Relaxed structures: C2/m TaAs2(100) on R-3c LaAlO3(11-20)

3 cells of TaAs2(100) on 2 of LaAlO3(11-20), with [001] along [2-201]; the film is strained by +4.5% and −2.9% in the plane and −0.2% along its normal. The learned potential PET-MAD placed the film on the substrate, for up to three pairs of terminations. DFT then relaxed up to 6 Å on each side of the interface, with the rest of the substrate held and the rest of the film rigid, and the same atoms of each slab alone.

The interface (28 Al, 36 As, 28 La, 84 O and 18 Ta atoms), relaxed in r2SCAN+rVV10:
194
Lattice="-0.0204 7.5582 0 -10.6788 0 0 0 0 44.8" pbc="T T F"
O -7.018 0.018 7.149
O -1.679 0.018 7.149
O -9.016 3.761 7.145
O -3.677 3.761 7.145
La -8.016 1.891 8.114
La -2.677 1.891 8.114
O -10.692 5.671 8.053
La -8.026 5.672 8.072
O -5.353 5.671 8.053
La -2.687 5.672 8.072
O -5.345 1.888 8.177
O -0.005 1.888 8.177
Al -10.479 3.797 8.239
Al -5.139 3.797 8.239
Al -5.572 7.542 8.24
Al -0.233 7.542 8.24
O -6.788 3.825 9.249
O -1.448 3.825 9.249
O -9.264 7.513 9.258
O -3.925 7.513 9.258
O -9.502 3.83 9.748
O -4.162 3.83 9.748
O -6.55 7.504 9.749
O -1.21 7.504 9.749
O -8.012 1.89 10.733
O -2.673 1.89 10.733
Al -8.012 0.007 10.836
Al -2.673 0.007 10.836
La -5.344 1.89 10.84
La -0.005 1.89 10.84
Al -8.017 3.771 10.835
Al -2.678 3.771 10.835
O -8.025 5.668 10.927
La -5.354 5.671 10.86
O -2.686 5.668 10.927
La -0.015 5.671 10.86
O -9.459 0.08 12.053
O -4.12 0.08 12.053
O -6.569 3.7 12.05
O -1.229 3.7 12.05
O -6.806 0.086 12.318
O -1.466 0.086 12.318
O -9.224 3.691 12.318
O -3.884 3.691 12.318
O -5.355 5.669 13.363
O -0.015 5.669 13.363
Al -5.339 0 13.513
Al 0 0 13.513
La -8.014 1.89 13.513
La -2.675 1.89 13.513
Al -5.35 3.779 13.513
Al -0.01 3.779 13.513
La -8.024 5.669 13.513
La -2.685 5.669 13.513
O -5.345 1.89 13.664
O -0.005 1.89 13.664
O -6.76 3.885 14.776
O -1.42 3.885 14.776
O -9.289 7.452 14.776
O -3.95 7.452 14.776
O -9.43 3.885 14.926
O -4.09 3.885 14.926
O -6.619 7.452 14.926
O -1.28 7.452 14.926
O -8.014 1.89 16.038
O -2.675 1.89 16.038
Al -8.009 0 16.188
Al -2.67 0 16.188
La -5.345 1.89 16.188
La -0.005 1.89 16.188
Al -8.019 3.779 16.188
Al -2.68 3.779 16.188
La -5.355 5.669 16.188
La -0.015 5.669 16.188
O -8.024 5.669 16.339
O -2.685 5.669 16.339
O -9.419 0.106 17.451
O -4.08 0.106 17.451
O -6.609 3.673 17.451
O -1.27 3.673 17.451
O -6.75 0.106 17.601
O -1.41 0.106 17.601
O -9.279 3.673 17.601
O -3.939 3.673 17.601
O -5.355 5.669 18.713
O -0.015 5.669 18.713
Al -5.339 0 18.863
Al 0 0 18.863
La -8.014 1.89 18.863
La -2.675 1.89 18.863
Al -5.35 3.779 18.863
Al -0.01 3.779 18.863
La -8.024 5.669 18.863
La -2.685 5.669 18.863
O -5.345 1.89 19.014
O -0.005 1.89 19.014
O -3.878 7.473 20.034
O -6.797 3.873 20.096
O -1.452 3.859 20.094
O -9.221 7.466 20.051
O -4.121 3.858 20.332
O -6.572 7.476 20.346
O -1.229 7.492 20.335
O -9.466 3.859 20.353
O -8.007 1.892 21.441
La -5.363 1.893 21.521
O -2.676 1.892 21.464
La -0.008 1.901 21.535
La -5.359 5.668 21.524
La -0.022 5.671 21.544
Al -2.7 7.551 21.523
Al -8.025 0 21.555
Al -8.019 3.78 21.576
Al -2.667 3.792 21.559
O -2.661 5.673 21.629
O -8.036 5.668 21.678
O -4.194 0.029 22.57
O -9.533 0.068 22.606
O -6.581 3.738 22.73
O -1.221 3.717 22.737
O -1.471 0.046 23.122
O -3.853 3.781 23.115
O -6.836 0.064 23.157
O -9.199 3.686 23.205
Al -10.508 0.016 24.122
Al -5.175 0.025 24.099
O -5.287 1.909 24.14
Al -5.416 3.777 24.076
O -5.37 5.683 24.095
O -0.017 5.652 24.095
Al -0.141 3.751 24.187
La -2.667 1.862 24.296
O -0.059 1.876 24.314
La -7.996 5.673 24.293
La -2.664 5.724 24.267
La -7.96 1.861 24.458
O -3.683 0.001 25.097
O -9.045 7.537 25.144
O -6.565 3.763 25.499
O -1.604 3.793 25.469
As -0.584 6.065 27.114
As -4.144 5.732 27.238
As -5.976 1.14 27.282
As -7.696 5.966 27.331
Ta -6.056 3.96 27.401
Ta -2.221 4.056 27.402
As -2.406 1.35 27.504
As -9.427 1.613 27.497
Ta -9.527 4.159 27.773
As -4.187 2.809 29.008
Ta -4.193 0.202 29.055
Ta -7.705 0.293 29.139
Ta -0.555 0.318 29.108
As -7.697 2.907 29.191
As -0.631 2.951 29.221
As -2.333 5.839 29.543
As -5.975 5.781 29.584
As -9.498 5.888 29.692
As -9.482 0.811 31.139
As -5.914 0.769 31.099
As -2.377 0.775 31.095
As -4.13 3.679 31.433
As -7.716 3.718 31.526
As -0.599 3.739 31.533
Ta -4.151 6.326 31.627
Ta -7.707 6.354 31.661
Ta -0.61 6.369 31.654
Ta -9.489 2.562 33.134
Ta -5.929 2.562 33.134
Ta -2.369 2.562 33.134
As -9.496 5.199 33.224
As -5.937 5.199 33.224
As -2.377 5.199 33.224
As -7.705 0.574 33.705
As -4.145 0.574 33.705
As -0.586 0.574 33.705
As -7.709 3.087 35.11
As -4.15 3.087 35.11
As -0.59 3.087 35.11
As -9.495 6.027 35.516
As -5.935 6.027 35.516
As -2.376 6.027 35.516
Ta -9.488 1.087 35.758
Ta -5.928 1.087 35.758
Ta -2.369 1.087 35.758
Ta -7.714 4.833 37.055
Ta -4.155 4.833 37.055
Ta -0.595 4.833 37.055
As -7.728 7.476 37.375
As -4.169 7.476 37.375
As -0.609 7.476 37.375
As -9.492 3.094 37.679
As -5.933 3.094 37.679
As -2.373 3.094 37.679

The strained slab of C2/m TaAs2(100) alone (36 As and 18 Ta atoms), relaxed in r2SCAN+rVV10:
54
Lattice="-0.0204 7.5582 0 -10.6788 0 0 0 0 24" pbc="T T F"
As -7.677 5.801 6.457
As -4.117 5.801 6.457
As -0.558 5.801 6.457
As -9.447 1.502 7.014
As -5.887 1.502 7.014
As -2.328 1.501 7.013
Ta -9.456 4.234 7.32
Ta -5.896 4.233 7.32
Ta -2.337 4.233 7.32
Ta -7.667 0.237 8.638
Ta -4.107 0.238 8.638
Ta -0.548 0.238 8.638
As -7.674 2.843 8.787
As -4.114 2.843 8.787
As -0.555 2.843 8.787
As -9.465 5.854 9.292
As -5.905 5.854 9.292
As -2.346 5.854 9.292
As -9.449 0.791 10.679
As -5.889 0.791 10.679
As -2.33 0.791 10.679
As -7.679 3.696 11.139
As -4.12 3.696 11.139
As -0.56 3.696 11.139
Ta -7.687 6.36 11.255
Ta -4.127 6.36 11.255
Ta -0.568 6.36 11.255
Ta -9.458 2.553 12.747
Ta -5.898 2.553 12.747
Ta -2.339 2.553 12.747
As -9.466 5.19 12.837
As -5.906 5.19 12.837
As -2.346 5.19 12.837
As -7.675 0.565 13.318
As -4.115 0.565 13.318
As -0.555 0.565 13.318
As -7.679 3.078 14.724
As -4.119 3.078 14.724
As -0.56 3.078 14.724
As -9.465 6.018 15.129
As -5.905 6.018 15.129
As -2.345 6.018 15.129
Ta -9.458 1.078 15.371
Ta -5.898 1.078 15.371
Ta -2.338 1.078 15.371
Ta -7.684 4.824 16.668
Ta -4.124 4.824 16.668
Ta -0.565 4.824 16.668
As -7.698 7.467 16.989
As -4.138 7.467 16.989
As -0.579 7.467 16.989
As -9.462 3.085 17.293
As -5.902 3.085 17.293
As -2.342 3.085 17.293

The interface (28 Al, 36 As, 28 La, 84 O and 18 Ta atoms), relaxed in r2SCAN+rVV10:
194
Lattice="-0.0204 7.5582 0 -10.6788 0 0 0 0 44.8" pbc="T T F"
O -9.022 0.021 7.21
O -3.682 0.021 7.21
O -9.048 3.772 7.255
O -3.709 3.772 7.255
O -5.52 5.679 8.057
O -0.18 5.679 8.057
La -8.076 1.896 8.198
O -5.452 1.883 8.224
La -2.736 1.896 8.198
O -0.112 1.883 8.224
La -8.083 5.682 8.179
La -2.744 5.682 8.179
Al -10.54 3.81 8.324
Al -5.201 3.81 8.324
Al -10.53 7.535 8.302
Al -5.19 7.535 8.302
O -6.767 3.824 9.407
O -1.428 3.824 9.407
O -6.718 7.517 9.485
O -1.378 7.517 9.485
O -9.435 7.45 9.727
O -4.096 7.45 9.727
O -9.489 3.871 9.796
O -4.15 3.871 9.796
O -8.032 1.891 10.798
O -2.693 1.891 10.798
Al -8.014 0.006 10.922
Al -2.675 0.006 10.922
La -5.359 1.877 10.925
La -0.02 1.877 10.925
Al -8.011 3.773 10.921
Al -2.672 3.773 10.921
La -5.397 5.689 10.95
La -0.058 5.689 10.95
O -7.969 5.666 11.041
O -2.629 5.666 11.041
O -6.587 3.672 12.165
O -1.248 3.672 12.165
O -9.346 0.093 12.275
O -6.683 0.099 12.27
O -4.007 0.093 12.275
O -1.344 0.099 12.27
O -9.243 3.693 12.385
O -3.903 3.693 12.385
O -5.355 5.669 13.449
O -0.015 5.669 13.449
Al -5.339 0 13.6
Al 0 0 13.6
La -8.014 1.89 13.6
La -2.675 1.89 13.6
Al -5.35 3.779 13.6
Al -0.01 3.779 13.6
La -8.024 5.669 13.6
La -2.685 5.669 13.6
O -5.345 1.89 13.75
O -0.005 1.89 13.75
O -6.76 3.885 14.862
O -1.42 3.885 14.862
O -9.289 7.452 14.862
O -3.95 7.452 14.862
O -9.43 3.885 15.012
O -4.09 3.885 15.012
O -6.619 7.452 15.012
O -1.28 7.452 15.012
O -8.014 1.89 16.124
O -2.675 1.89 16.124
Al -8.009 0 16.274
Al -2.67 0 16.274
La -5.345 1.89 16.274
La -0.005 1.89 16.274
Al -8.019 3.779 16.274
Al -2.68 3.779 16.274
La -5.355 5.669 16.274
La -0.015 5.669 16.274
O -8.024 5.669 16.425
O -2.685 5.669 16.425
O -9.419 0.106 17.537
O -4.08 0.106 17.537
O -6.609 3.673 17.537
O -1.27 3.673 17.537
O -6.75 0.106 17.687
O -1.41 0.106 17.687
O -9.279 3.673 17.687
O -3.939 3.673 17.687
O -5.355 5.669 18.799
O -0.015 5.669 18.799
Al -5.339 0 18.949
Al 0 0 18.949
La -8.014 1.89 18.949
La -2.675 1.89 18.949
Al -5.35 3.779 18.949
Al -0.01 3.779 18.949
La -8.024 5.669 18.949
La -2.685 5.669 18.949
O -5.345 1.89 19.1
O -0.005 1.89 19.1
O -3.89 7.443 20.129
O -9.24 7.447 20.16
O -6.736 3.847 20.255
O -4.059 3.891 20.324
O -1.382 3.871 20.265
O -9.414 3.891 20.367
O -6.582 7.503 20.419
O -1.23 7.478 20.428
O -2.677 1.889 21.444
O -8.058 1.893 21.528
Al -8.034 0.007 21.624
Al -2.694 0.025 21.626
La -5.364 1.924 21.614
Al -8.032 3.783 21.647
Al -2.681 3.763 21.646
La -0.043 5.646 21.617
La -5.347 5.662 21.566
La -0.066 1.91 21.66
O -7.957 5.679 21.734
O -2.646 5.68 21.745
O -4.245 0.065 22.653
O -9.532 7.555 22.77
O -3.99 3.699 22.935
O -6.72 3.666 23.033
O -1.346 3.662 23.035
O -9.286 3.813 23.061
O -6.896 0.118 23.246
O -1.541 0.152 23.217
O -5.479 5.669 24.039
Al -10.638 0.005 24.197
Al -5.252 0.038 24.173
Al -5.277 3.768 24.168
O -0.205 5.669 24.177
O -10.602 1.901 24.264
Al -10.615 3.787 24.293
La -8.016 5.678 24.263
La -2.749 5.7 24.276
La -8.101 1.881 24.427
O -5.397 1.915 24.378
La -2.735 1.898 24.686
O -3.786 7.529 25.164
O -9.263 7.376 25.358
O -4.073 3.999 25.532
O -9.519 3.901 25.878
As -6.108 6.143 27.023
As -9.543 6.501 27.14
As -0.758 1.53 27.192
As -7.609 1.655 27.329
As -2.255 6.069 27.281
As -4.156 1.641 27.531
Ta -4.207 4.303 27.455
Ta -0.384 4.292 27.473
Ta -7.915 4.354 27.542
Ta -5.951 0.562 29.05
Ta -9.519 0.696 29.003
As -2.287 3.161 29.029
Ta -2.375 0.533 29.069
As -6.05 3.214 29.096
As -9.518 3.28 29.229
As -4.198 6.114 29.535
As -0.569 6.135 29.538
As -7.778 6.179 29.537
As -7.736 1.122 31.051
As -4.167 1.076 31.074
As -0.612 1.102 31.052
As -5.964 4.023 31.437
As -2.399 3.997 31.403
As -9.519 4.067 31.499
Ta -2.403 6.636 31.586
Ta -9.522 6.696 31.588
Ta -5.977 6.661 31.59
Ta -7.739 2.881 33.08
Ta -4.18 2.881 33.08
Ta -0.62 2.881 33.08
As -7.747 5.518 33.17
As -4.187 5.518 33.17
As -0.628 5.518 33.17
As -9.515 0.893 33.65
As -5.956 0.893 33.65
As -2.396 0.893 33.65
As -9.52 3.406 35.056
As -5.96 3.406 35.056
As -2.401 3.406 35.056
As -7.746 6.346 35.462
As -4.186 6.346 35.462
As -0.627 6.346 35.462
Ta -7.739 1.406 35.704
Ta -4.179 1.406 35.704
Ta -0.62 1.406 35.704
Ta -9.525 5.152 37.001
Ta -5.965 5.152 37.001
Ta -2.405 5.152 37.001
As -9.518 0.237 37.321
As -5.959 0.237 37.321
As -2.399 0.237 37.321
As -7.743 3.413 37.625
As -4.183 3.413 37.625
As -0.624 3.413 37.625

The interface (28 Al, 36 As, 28 La, 84 O and 18 Ta atoms), relaxed in r2SCAN+rVV10:
194
Lattice="-0.0204 7.5582 0 -10.6788 0 0 0 0 44.8" pbc="T T F"
O -8.99 0.021 7.2
O -3.65 0.021 7.2
O -7.043 3.759 7.202
O -1.704 3.759 7.202
La -8.025 5.67 8.141
O -5.355 5.668 8.096
La -2.686 5.67 8.141
O -0.015 5.668 8.096
O -10.682 1.89 8.228
La -8.014 1.893 8.186
O -5.343 1.89 8.228
La -2.674 1.893 8.186
Al -5.569 3.799 8.29
Al -0.229 3.799 8.29
Al -10.48 7.539 8.29
Al -5.141 7.539 8.29
O -9.275 3.832 9.355
O -3.936 3.832 9.355
O -6.774 7.505 9.35
O -1.435 7.505 9.35
O -6.558 3.844 9.78
O -1.219 3.844 9.78
O -9.491 7.489 9.778
O -4.151 7.489 9.778
O -8.014 1.889 10.788
O -2.675 1.889 10.788
Al -8.024 0.007 10.904
Al -2.685 0.007 10.904
La -5.345 1.892 10.91
La -0.006 1.892 10.91
Al -8.004 3.772 10.906
Al -2.665 3.772 10.906
La -5.355 5.67 10.924
La -0.016 5.67 10.924
O -8.023 5.67 11.01
O -2.683 5.67 11.01
O -6.634 0.082 12.198
O -1.295 0.082 12.198
O -9.393 3.697 12.2
O -4.053 3.697 12.2
O -9.291 0.105 12.308
O -3.952 0.105 12.308
O -6.736 3.671 12.307
O -1.396 3.671 12.307
O -5.355 5.669 13.432
O -0.015 5.669 13.432
Al -5.339 0 13.583
Al 0 0 13.583
La -8.014 1.89 13.583
La -2.675 1.89 13.583
Al -5.35 3.779 13.583
Al -0.01 3.779 13.583
La -8.024 5.669 13.583
La -2.685 5.669 13.583
O -5.345 1.89 13.733
O -0.005 1.89 13.733
O -6.76 3.885 14.845
O -1.42 3.885 14.845
O -9.289 7.452 14.845
O -3.95 7.452 14.845
O -9.43 3.885 14.995
O -4.09 3.885 14.995
O -6.619 7.452 14.995
O -1.28 7.452 14.995
O -8.014 1.89 16.107
O -2.675 1.89 16.107
Al -8.009 0 16.258
Al -2.67 0 16.258
La -5.345 1.89 16.258
La -0.005 1.89 16.258
Al -8.019 3.779 16.258
Al -2.68 3.779 16.258
La -5.355 5.669 16.258
La -0.015 5.669 16.258
O -8.024 5.669 16.408
O -2.685 5.669 16.408
O -9.419 0.106 17.52
O -4.08 0.106 17.52
O -6.609 3.673 17.52
O -1.27 3.673 17.52
O -6.75 0.106 17.67
O -1.41 0.106 17.67
O -9.279 3.673 17.67
O -3.939 3.673 17.67
O -5.355 5.669 18.782
O -0.015 5.669 18.782
Al -5.339 0 18.932
Al 0 0 18.932
La -8.014 1.89 18.932
La -2.675 1.89 18.932
Al -5.35 3.779 18.932
Al -0.01 3.779 18.932
La -8.024 5.669 18.932
La -2.685 5.669 18.932
O -5.345 1.89 19.083
O -0.005 1.89 19.083
O -9.313 3.878 20.203
O -6.656 3.877 20.303
O -3.989 3.884 20.252
O -1.316 3.87 20.323
O -6.695 7.444 20.261
O -1.375 7.442 20.253
O -9.373 7.486 20.292
O -4.041 7.479 20.314
O -7.972 1.888 21.485
O -2.656 1.891 21.512
La -5.349 1.872 21.627
La -0.008 1.89 21.601
Al -8.045 3.783 21.585
Al -2.701 3.793 21.629
La -10.687 5.654 21.588
La -5.355 5.675 21.621
Al -2.673 7.544 21.626
Al -7.995 7.554 21.612
O -8.047 5.671 21.706
O -2.708 5.668 21.757
O -9.503 3.678 22.712
O -1.284 0.055 22.849
O -4.078 3.685 22.844
O -6.581 0.042 22.859
O -9.244 0.101 23.078
O -6.779 3.75 23.095
O -3.907 0.064 23.164
O -1.468 3.761 23.184
O -10.597 5.684 24.079
Al -0.069 0.011 24.152
Al -5.227 3.775 24.197
O -5.402 5.65 24.198
Al -5.455 0.002 24.32
La -8.014 1.908 24.332
O -5.421 1.915 24.287
O -0.047 1.889 24.264
Al -10.525 3.776 24.25
La -8.037 5.641 24.255
La -2.646 1.898 24.355
La -2.645 5.673 24.372
O -8.956 3.791 25.185
O -3.905 3.875 25.472
O -7.024 7.434 25.501
O -1.309 7.382 25.493
As -0.751 4.608 27.104
As -9.603 1.78 27.165
As -5.92 1.871 27.224
As -4.158 4.82 27.243
As -2.486 1.793 27.33
Ta -7.778 0.003 27.37
Ta -0.676 7.439 27.382
As -7.897 4.926 27.521
Ta -4.263 7.502 27.55
Ta -9.66 3.698 28.995
Ta -2.464 3.735 29.027
Ta -5.992 3.76 29.018
As -9.648 6.308 29.027
As -2.434 6.349 29.057
As -6.048 6.384 29.055
As -0.708 1.696 29.513
As -7.776 1.763 29.472
As -4.263 1.756 29.562
As -7.815 4.228 31.028
As -4.242 4.242 31.03
As -0.695 4.223 31.024
As -9.575 7.149 31.378
As -2.477 7.149 31.388
As -6.053 7.17 31.408
Ta -9.578 2.236 31.548
Ta -6.032 2.248 31.559
Ta -2.458 2.229 31.564
Ta -7.816 6.011 33.039
Ta -4.256 6.011 33.039
Ta -0.697 6.011 33.039
As -7.803 1.089 33.129
As -4.244 1.089 33.129
As -0.684 1.089 33.129
As -9.592 4.023 33.609
As -6.032 4.023 33.609
As -2.473 4.023 33.609
As -9.596 6.535 35.015
As -6.037 6.535 35.015
As -2.477 6.535 35.015
As -7.802 1.918 35.421
As -4.242 1.918 35.421
As -0.683 1.918 35.421
Ta -7.816 4.535 35.663
Ta -4.256 4.535 35.663
Ta -0.696 4.535 35.663
Ta -9.581 0.723 36.96
Ta -6.021 0.723 36.96
Ta -2.462 0.723 36.96
As -9.595 3.366 37.28
As -6.036 3.366 37.28
As -2.476 3.366 37.28
As -7.82 6.542 37.584
As -4.26 6.542 37.584
As -0.7 6.542 37.584
